Relaxed surfaces of RhKSe2 (R-3m)

Miller indices refer to the conventional cell with roughly a = 3.8 Å, c = 21.9 Å. A slab's termination, or an adsorbate's site, needn't be the most stable one. Unless it was free, the lattice is the bulk crystal's, which may come from another functional.

A (10-14) slab (6 K, 6 Rh and 12 Se atoms), relaxed in r2SCAN+rVV10:
24
Lattice="3.8369 0 0 0 8.3248 0 0 0 30.2091" pbc="T T F"
K 1.918 2.337 7.747
Se 0 4.951 7.816
Rh 1.918 6.487 8.258
Se 0 8.113 8.384
Se 1.918 6.702 10.635
K 0 4.084 10.84
Rh 0 8.276 10.928
Se 1.918 1.578 11.156
Se 0 0.144 13.434
Rh 1.918 1.764 13.696
K 1.918 5.909 13.698
Se 0 3.378 13.984
Se 1.918 1.927 16.225
Rh 0 3.541 16.513
K 0 7.721 16.511
Se 1.918 5.162 16.776
Se 0 3.727 19.053
Rh 1.918 5.354 19.281
K 1.918 1.221 19.369
Se 0 6.928 19.574
Se 1.918 5.517 21.825
Rh 0 7.143 21.951
Se 1.918 0.354 22.393
K 0 2.969 22.462

A (0001) slab (4 K, 4 Rh and 8 Se atoms), relaxed in r2SCAN+rVV10:
16
Lattice="3.8369 0 0 0 6.6458 0 0 0 29.6559" pbc="T T F"
K 0 6.626 8.129
Se 0 2.27 10.058
Se 1.918 5.478 10.118
Rh 1.918 1.111 11.266
Rh 0 4.421 11.335
Se 0 0.024 12.509
Se 1.918 3.293 12.524
K 1.918 5.541 14.79
K 0 2.213 14.866
Se 1.918 1.084 17.147
Se 0 4.461 17.132
Rh 1.918 3.333 18.32
Rh 0 6.642 18.39
Se 0 2.276 19.538
Se 1.918 5.483 19.598
K 1.918 1.127 21.527

A (10-17) slab (14 K, 14 Rh and 28 Se atoms), relaxed in r2SCAN+rVV10:
56
Lattice="7.6739 0 0 -1.9185 10.478 0 0 0 31.2058" pbc="T T F"
K 0.002 6.656 7.682
Se 1.968 4.651 8.795
Se 5.706 4.652 8.795
Se 1.906 1.455 9.091
Se 5.769 1.473 9.089
Rh 3.837 3.046 9.136
Rh 0 3.091 9.104
K 5.72 9.54 9.938
K 1.955 9.559 9.929
Se 0.002 7.196 10.937
Se 3.835 7.181 10.962
Rh 1.922 5.548 11.176
Rh 5.751 5.549 11.175
Se 0.001 3.961 11.322
Se 3.836 3.962 11.343
K 1.917 1.521 12.252
K 5.757 1.53 12.251
Se 1.922 9.652 13.201
Se 5.752 9.652 13.202
Rh 0 8.032 13.356
Rh 3.837 8.018 13.36
Se 1.915 6.395 13.54
Se 5.759 6.395 13.537
K -0.001 4.001 14.497
K 3.838 4.006 14.511
Se 5.756 1.633 15.449
Se 1.918 1.636 15.464
Rh 0 0 15.603
Rh 3.837 0 15.602
Se 0 8.842 15.742
Se 3.837 8.845 15.756
K 1.919 6.477 16.709
K 5.754 6.472 16.695
Se 0.003 4.083 17.666
Se 3.834 4.083 17.669
Rh 1.918 2.446 17.849
Rh 5.756 2.46 17.846
Se -0.004 0.826 18.005
Se 3.841 0.826 18.004
K 3.835 8.948 18.955
K 0.002 8.957 18.954
Se 1.918 6.517 19.884
Se 5.756 6.516 19.863
Rh -0.004 4.93 20.029
Rh 3.841 4.929 20.031
Se 5.758 3.297 20.244
Se 1.916 3.282 20.269
K -0.036 0.919 21.277
K 3.873 0.938 21.268
Rh 1.918 7.387 22.102
Rh 5.755 7.432 22.07
Se 0.012 9.023 22.115
Se 3.823 9.005 22.116
Se -0.05 5.827 22.411
Se 3.886 5.826 22.41
K 1.916 3.822 23.524

A (1 0 -1 10) slab (7 K, 7 Rh and 14 Se atoms), relaxed in r2SCAN+rVV10:
28
Lattice="3.8369 0 0 0 13.1285 0 0 0 27.1227" pbc="T T F"
K 0 11.235 7.213
Se 0 8.211 7.833
Rh 1.918 6.693 8.409
Se 0 5.099 8.621
Se 1.918 11.081 9.633
K 1.918 2.763 9.819
Rh 0 9.467 10.072
Se 1.918 7.918 10.455
Se 0 0.682 11.349
K 0 5.62 11.731
Rh 1.918 12.263 11.844
Se 0 10.675 12.289
Se 1.918 3.471 13.075
Rh 0 1.915 13.561
K 1.918 8.479 13.561
Se 1.918 0.358 14.047
Se 0 6.283 14.834
Rh 1.918 4.695 15.278
K 0 11.338 15.392
Se 0 3.148 15.773
Se 1.918 9.04 16.668
Rh 0 7.49 17.05
K 1.918 1.067 17.304
Se 1.918 5.877 17.49
Se 0 11.859 18.502
Rh 1.918 10.264 18.714
Se 0 8.746 19.289
K 0 5.722 19.909
